Relaxed structures from a DFT study of an O vacancy near the interface of amorphous HfO2 on amorphous In3GaZn2O8

They can include metastable forms and reference structures, such as a clean host or a free molecule. Learned potentials proposed many of the starting structures, and made any amorphous part.

A periodic cell (Ga10Hf40In30O159Zn20), relaxed in HSE06:
259
Lattice="11 0 0 0 11 0 0 0 26.6804" pbc="T T T"
O 4.319 5.776 0.339
In 1.7 9.235 0.262
O 5.034 0.013 0.525
Ga 0.823 4.079 0.743
O 3.467 8.289 0.719
In 9.629 1.828 0.949
O 10.491 5.394 0.898
Zn 5.057 1.874 1.101
O 0.378 7.787 1.098
O 7.015 5.314 1.436
Zn 6.889 7.402 1.427
O 7.407 9.659 1.468
O 8.842 7.354 1.56
In 9.598 9.394 1.785
In 1.892 0.941 1.921
O 0.591 2.588 1.902
O 0.688 10.213 1.892
O 1.92 5.067 1.964
In 4.836 9.524 1.972
In 3.644 6.525 2.118
Zn 7.206 0.412 2.286
In 8.884 5.272 2.349
O 3.549 2.152 2.428
Zn 5.915 4.128 2.428
Ga 0.71 6.466 2.382
O 9.223 0.408 2.475
O 6.433 2.284 2.51
O 9.163 3.211 2.77
O 5.361 7.63 2.761
O 3.096 10.414 2.926
Zn 3.009 3.818 3.265
O 2.092 7.369 3.25
O 4.592 5.036 3.444
O 5.755 10.714 3.549
O 10.478 5.981 3.644
In 1.508 9.259 3.693
Zn 4.194 0.852 3.848
O 10.236 9.103 3.88
Zn 7.75 2.441 3.968
In 10.993 3.353 3.999
O 7.887 5.633 4.244
O 0.641 1.284 4.31
In 9.92 0.122 4.519
In 5.752 6.582 4.662
In 9.214 7.393 4.667
O 1.839 3.992 4.755
O 7.989 0.683 4.944
O 7.257 8.105 4.865
In 6.609 9.943 5.322
O 3.448 1.316 5.509
O 9.798 3.684 5.64
O 7.06 3.1 5.685
O 3.807 6.908 5.665
O 1.82 9.298 5.741
Ga 8.086 4.658 5.854
In 2.591 5.256 6.217
In 1.506 1.104 6.254
O 4.716 9.709 6.319
O 6.309 5.52 6.353
O 10.625 0.016 6.529
O 9.884 7.905 6.55
Ga 3.327 8.468 6.511
Ga 4.238 0.404 6.915
Zn 5.501 3.598 6.877
In 7.61 1.426 6.955
Zn 0.293 9.157 6.978
O 7.416 10.362 7.205
O 5.55 1.572 7.397
O 3.828 4.264 7.495
O 8.804 5.295 7.459
O 1.012 5.497 7.484
In 10.567 3.958 7.664
O 2.718 0.274 7.914
O 0.837 2.233 7.92
Ga 9.145 7.027 7.944
O 9.07 2.302 8.069
Zn 6.361 6.05 8.173
O 2.805 8.102 8.244
In 10.292 0.568 8.57
O 7.536 7.545 8.741
O 6.329 4.08 8.811
O 0.465 9.752 8.865
Zn 1.47 6.709 8.976
In 7.025 9.65 9.087
O 10.408 7.008 9.289
Zn 5.418 1.318 9.414
Zn 2.125 1.919 9.358
In 4.3 4.461 9.542
In 2.604 9.774 9.528
O 5.012 10.385 9.574
O 7.285 1.256 9.725
In 8.018 3.356 9.748
O 9.028 10.034 9.736
O 10.033 4.225 9.791
O 5.264 6.414 9.83
O 3.979 2.451 9.885
O 2.656 5.648 10.25
Ga 10.497 8.79 10.261
O 10.42 1.187 10.523
O 2.312 0.436 10.743
O 1.323 8.027 10.713
Ga 9.8 5.893 10.78
In 7.001 7.043 10.986
In 3.772 7.173 11.132
In 8.514 0.577 11.247
O 1.647 2.955 11.185
O 8.009 5.261 11.165
O 6.637 9.059 11.156
O 9.164 7.654 11.325
O 3.569 9.138 11.543
Ga 5.159 10.122 11.536
In 10.609 3.018 11.58
O 8.514 2.699 11.769
Zn 0.754 0.377 11.85
In 3.561 1.912 11.921
O 4.041 4.06 12.11
In 2.03 4.774 12.107
O 10.801 9.678 12.088
O 5.423 0.875 12.219
O 10.873 5.222 12.17
O 5.403 6.743 12.544
In 1.322 8.315 12.788
Zn 8.056 4.207 12.907
O 8.056 10.691 13.02
In 9.12 8.791 13.082
O 10.839 1.516 13.164
O 2.595 6.588 13.174
Ga 4.974 5.09 13.27
O 2.629 1.01 13.568
O 5.212 9.856 13.676
O 6.397 4.093 13.792
O 10.7 7.485 13.863
O 1.244 3.935 13.957
Zn 5.875 8.046 13.977
O 7.734 7.739 14.099
Hf 6.371 0.414 14.208
Zn 3.384 10.37 14.335
O 9.201 4.6 14.423
Hf 10.979 5.577 14.378
Zn 9.806 0.744 14.708
Hf 1.21 2.036 14.691
O 2.241 8.768 14.657
O 4.329 5.303 15.009
O 5.224 1.928 15.094
Hf 3.141 6.995 15.349
O 8.091 0.453 15.385
O 0.511 10.963 15.4
Zn 8.301 6.719 15.571
O 10.462 2.453 15.67
O 4.9 7.98 15.673
Hf 5.84 3.898 15.767
O 1.492 5.916 15.831
O 2.479 2.392 16.242
O 5.883 10.777 16.191
O 10.017 5.951 16.262
O 3.139 10.729 16.291
O 7.502 2.809 16.384
Hf 9.268 3.871 16.447
O 6.967 5.452 16.386
Hf 1.393 9.744 16.676
Hf 4.363 1.224 16.853
O 7.652 7.943 17.064
Hf 5.822 8.942 17.198
Hf 7.801 0.921 17.314
O 4.704 3.39 17.343
O 2.502 7.832 17.273
O 10.812 8.297 17.382
O 0.144 4.121 17.618
Hf 0.655 6.421 17.656
O 9.487 10.696 17.667
Hf 2.024 3.322 17.925
O 9.26 2.087 18.249
O 8.633 4.66 18.23
O 5.971 1.277 18.337
Hf 7.084 6.036 18.346
Hf 9.057 8.822 18.337
O 5.321 7.403 18.429
O 4.507 9.902 18.53
O 7.236 10.028 18.517
O 1.312 10.677 18.475
O 3.388 1.904 18.686
O 2.193 5.192 18.725
O 0.92 2.133 19.129
Hf 10.506 0.574 19.231
O 5.97 4.845 19.335
Hf 10.047 3.686 19.449
Hf 3.634 8.149 19.397
Hf 5.283 3.009 19.453
O 10.688 5.892 19.515
O 8.353 7.207 19.499
O 1.518 7.727 19.764
O 10.036 9.5 19.993
Hf 5.91 10.696 20.028
Hf 2.524 0.679 20.084
O 6.856 2.508 20.532
Hf 1.536 5.793 20.649
O 4.544 1.046 20.731
O 9.865 1.941 20.705
O 3.653 6.577 20.676
O 2.74 9.716 20.743
O 8.72 4.511 20.754
O 5.093 9.033 20.91
O 0.668 0.19 21.002
O 0.502 4.002 21.031
Hf 9.279 6.361 21.13
O 4.351 3.705 21.167
Hf 0.721 9.087 21.195
O 7.34 10.654 21.373
O 2.328 1.943 21.704
O 0.09 6.976 21.893
Hf 0.349 2.155 22.07
Hf 7.456 3.564 22.05
O 8.044 7.62 22.115
Hf 4.438 5.478 22.221
O 2.276 5.658 22.541
Hf 3.927 9.128 22.597
Hf 4.171 2.148 22.659
Hf 8.216 9.543 22.665
O 1.983 8.554 22.813
O 10.234 9.416 22.795
O 4.204 0.029 23.116
O 8.66 5.303 23.086
O 6.19 2.384 23.279
O 8.868 2.64 23.303
O 4.88 7.363 23.267
O 4.032 4.058 23.625
O 0.611 0.687 23.716
O 0.405 3.257 23.808
Hf 7.173 6.625 23.785
Hf 1.341 6.873 23.82
O 7.252 8.697 24.248
O 8.622 10.932 24.244
Hf 9.678 4.208 24.55
O 3.216 1.831 24.558
Hf 7.532 1.708 24.687
Hf 10.516 10.264 24.685
O 3.76 9.192 24.837
O 6.127 0.211 24.945
O 10.88 5.928 24.859
O 5.713 5.768 25.001
O 2.798 6.32 25.046
O 0.587 8.52 25.229
Hf 4.12 0.114 25.262
Hf 1.165 1.92 25.251
O 8.044 3.492 25.538
O 8.364 6.264 25.479
Hf 3.863 4.341 25.599
Hf 4.472 7.392 25.616
Hf 7.285 9.898 26.07
O 10.846 0.59 26.186
O 10.589 3.134 26.197
O 9.289 9.158 26.205
O 2.159 3.525 26.269
Zn 6.775 4.713 26.303
Hf 9.988 7.111 26.343
O 5.265 3.191 26.413
O 2.373 0.289 26.498
O 6.052 8.286 26.537
O 7.947 0.951 26.638

A periodic cell (Ga10Hf40In30O159Zn20, charge +1, net moment 1 μB), relaxed in HSE06:
259
Lattice="11 0 0 0 11 0 0 0 26.6804" pbc="T T T"
O 4.253 5.681 0.33
In 1.666 9.317 0.309
O 4.957 10.976 0.495
Ga 0.854 4.078 0.716
O 3.44 8.283 0.694
O 10.531 5.419 0.887
In 9.66 1.832 0.956
Zn 5.016 1.846 1.07
O 0.401 7.832 1.13
O 6.992 5.337 1.428
Zn 6.932 7.474 1.464
O 7.424 9.69 1.459
O 8.88 7.378 1.609
In 9.63 9.413 1.817
O 0.535 2.639 1.895
O 0.715 10.264 1.94
O 1.936 5.048 1.968
In 4.781 9.55 2.017
In 3.658 6.479 2.138
In 8.873 5.295 2.32
Zn 7.232 0.394 2.376
In 1.737 1.017 2.428
O 3.516 2.153 2.436
Zn 5.945 4.112 2.449
Ga 0.723 6.452 2.373
O 9.246 0.42 2.492
O 6.363 2.242 2.529
O 9.113 3.237 2.75
O 5.346 7.64 2.736
O 3.091 10.407 3.054
Zn 3.022 3.824 3.319
O 2.112 7.327 3.26
O 4.611 5.029 3.46
O 10.514 5.897 3.646
O 5.775 10.685 3.576
Zn 4.308 0.919 3.839
In 1.545 9.184 3.818
O 10.281 9.093 3.91
Zn 7.749 2.446 3.963
In 10.933 3.543 4.006
O 7.899 5.65 4.232
O 0.634 1.379 4.298
In 9.939 0.125 4.556
In 5.747 6.593 4.67
In 9.221 7.389 4.675
O 1.836 3.962 4.812
O 7.997 0.683 4.944
O 7.25 8.101 4.865
In 6.626 9.931 5.375
O 3.459 1.368 5.464
O 7.036 3.099 5.664
O 9.76 3.709 5.678
O 3.842 6.894 5.753
Ga 8.051 4.671 5.851
O 1.854 9.129 5.871
In 1.517 1.333 6.263
In 2.581 5.264 6.256
O 6.286 5.492 6.339
O 4.726 9.72 6.381
O 10.71 0.091 6.539
O 9.849 7.978 6.554
Ga 3.396 8.431 6.647
Ga 4.223 0.439 6.869
In 7.601 1.454 6.947
Zn 5.469 3.592 6.854
Zn 0.283 9.2 7
O 7.449 10.389 7.235
O 5.541 1.576 7.407
O 3.789 4.21 7.51
O 8.749 5.364 7.457
O 0.971 5.562 7.477
In 10.508 4.026 7.694
O 2.697 0.39 7.866
Ga 9.083 7.109 7.936
O 0.818 2.345 7.96
O 9.042 2.318 8.098
Zn 6.436 6.025 8.153
O 2.972 8.113 8.469
In 10.29 0.592 8.579
O 7.487 7.607 8.746
O 6.33 4.051 8.796
O 0.502 9.767 8.902
Zn 1.334 6.674 9.023
In 7.014 9.72 9.121
O 10.323 7.044 9.293
Zn 5.382 1.327 9.415
Zn 2.076 2.074 9.421
In 4.324 4.445 9.539
In 2.617 9.985 9.465
O 4.907 10.406 9.607
O 7.248 1.196 9.752
In 7.992 3.343 9.768
O 9.989 4.269 9.809
O 5.301 6.38 9.764
O 9.049 10.052 9.756
O 3.969 2.465 9.934
O 2.662 5.633 10.202
Ga 10.488 8.797 10.285
O 10.406 1.238 10.524
In 3.704 7.387 10.566
O 2.279 0.533 10.773
Ga 9.74 5.935 10.8
O 1.23 7.875 10.751
In 6.942 7.081 11.022
O 6.567 9.102 11.141
O 1.617 3.024 11.212
O 7.954 5.291 11.179
In 8.519 0.59 11.266
O 9.103 7.683 11.354
O 3.446 9.139 11.545
In 10.584 3.073 11.597
Ga 5.068 10.124 11.572
Zn 0.713 0.393 11.846
O 8.485 2.718 11.779
In 3.538 1.952 11.975
O 4.005 4.074 12.148
In 2.03 4.859 12.085
O 10.812 9.682 12.084
O 10.847 5.267 12.172
O 5.383 0.882 12.256
O 5.28 6.814 12.492
In 1.336 8.317 12.782
Zn 8.054 4.251 12.907
O 8.059 10.712 13.049
In 9.106 8.805 13.107
O 10.778 1.525 13.156
Ga 4.966 5.161 13.22
O 2.264 6.495 13.436
O 2.596 1.023 13.619
O 5.126 9.835 13.628
O 6.389 4.173 13.792
O 10.656 7.566 13.919
O 1.189 3.927 13.953
Zn 5.776 8.029 13.981
O 7.658 7.814 14.129
Hf 6.326 0.374 14.194
O 9.225 4.666 14.398
Hf 0.035 5.65 14.355
Zn 3.339 10.358 14.358
Zn 9.722 0.75 14.669
Hf 1.126 2.061 14.669
O 2.188 8.777 14.721
O 4.327 5.327 14.989
O 5.239 1.952 15.069
O 8.032 0.448 15.42
Hf 3.096 6.953 15.36
O 0.442 10.979 15.382
Zn 8.277 6.772 15.549
O 10.361 2.446 15.682
Hf 5.823 3.928 15.734
O 4.841 7.981 15.72
O 1.479 5.87 15.933
O 5.758 10.683 16.101
O 2.411 2.374 16.231
O 9.983 5.998 16.263
O 3.087 10.69 16.342
O 7.488 2.839 16.409
Hf 9.229 3.94 16.394
O 7.012 5.437 16.376
Hf 1.304 9.742 16.608
Hf 4.284 1.243 16.745
O 7.613 7.946 17.128
Hf 5.797 8.954 17.236
Hf 7.81 0.966 17.317
O 4.6 3.461 17.308
O 2.462 7.822 17.327
O 10.777 8.279 17.395
O 0.092 4.122 17.585
O 9.544 10.659 17.641
Hf 0.545 6.376 17.66
Hf 1.981 3.311 17.909
O 5.847 1.26 18.115
O 8.631 4.635 18.256
Hf 7.081 6.024 18.346
O 9.231 2.01 18.374
O 5.251 7.326 18.399
Hf 9.051 8.809 18.368
O 7.285 10.111 18.54
O 1.361 10.642 18.474
O 3.335 1.887 18.671
O 2.1 5.186 18.732
O 4.603 9.799 18.737
O 0.833 2.159 19.112
Hf 10.562 0.496 19.203
Hf 3.455 8.057 19.156
Hf 5.2 3 19.316
Hf 10.076 3.658 19.428
O 6.026 4.779 19.355
O 10.592 5.801 19.568
O 8.336 7.142 19.55
O 1.357 7.734 19.781
O 10.024 9.522 20.002
Hf 2.654 0.523 20.064
O 6.82 2.098 20.093
Hf 6.176 10.962 20.082
O 3.536 6.579 20.55
Hf 1.428 5.788 20.63
O 4.588 1.045 20.694
O 3.017 9.552 20.728
O 9.903 1.849 20.812
O 8.67 4.201 20.887
O 0.811 0.099 20.98
O 0.499 3.963 21.046
O 4.412 3.69 21.106
Hf 9.191 6.184 21.236
Hf 0.675 9.036 21.271
O 7.836 0.215 21.361
O 5.928 9.534 21.544
O 2.443 1.896 21.649
Hf 8.035 2.337 21.616
O 0.023 6.899 21.942
Hf 0.523 2.108 22.099
Hf 4.213 5.484 22.124
O 8.042 7.601 22.123
O 2.253 5.574 22.496
Hf 4.151 9.089 22.538
Hf 4.289 2.138 22.615
Hf 8.028 9.587 22.555
O 2.042 8.49 22.774
O 10.119 9.403 22.751
O 5.137 7.143 22.855
O 6.415 2.209 22.978
O 4.123 0.022 23.071
O 8.65 5.385 23.161
O 9.085 2.447 23.407
O 4.284 4.045 23.568
O 0.636 0.653 23.691
O 0.568 3.236 23.781
Hf 1.345 6.89 23.837
Hf 7.269 6.752 23.93
O 7.238 8.757 24.244
O 8.559 10.913 24.221
Hf 9.775 4.144 24.473
O 3.356 1.903 24.552
Hf 10.454 10.249 24.644
Hf 7.548 1.75 24.726
O 4.027 9.051 24.655
O 6.125 0.28 24.946
O 10.891 5.898 24.864
O 2.903 6.298 24.895
O 5.764 5.823 24.999
Hf 4.117 0.053 25.171
O 0.567 8.473 25.199
Hf 1.218 1.837 25.278
O 8.076 3.582 25.445
Hf 3.905 4.244 25.541
O 8.351 6.478 25.578
Hf 4.48 7.353 25.766
O 10.623 3.124 26.146
Hf 7.299 9.944 26.084
O 2.325 0.132 26.161
O 10.813 0.574 26.152
O 9.302 9.193 26.209
O 2.191 3.493 26.25
Zn 6.799 4.725 26.308
O 5.351 3.158 26.353
Hf 10.055 7.143 26.352
O 6.095 8.28 26.526
O 7.968 0.995 26.62
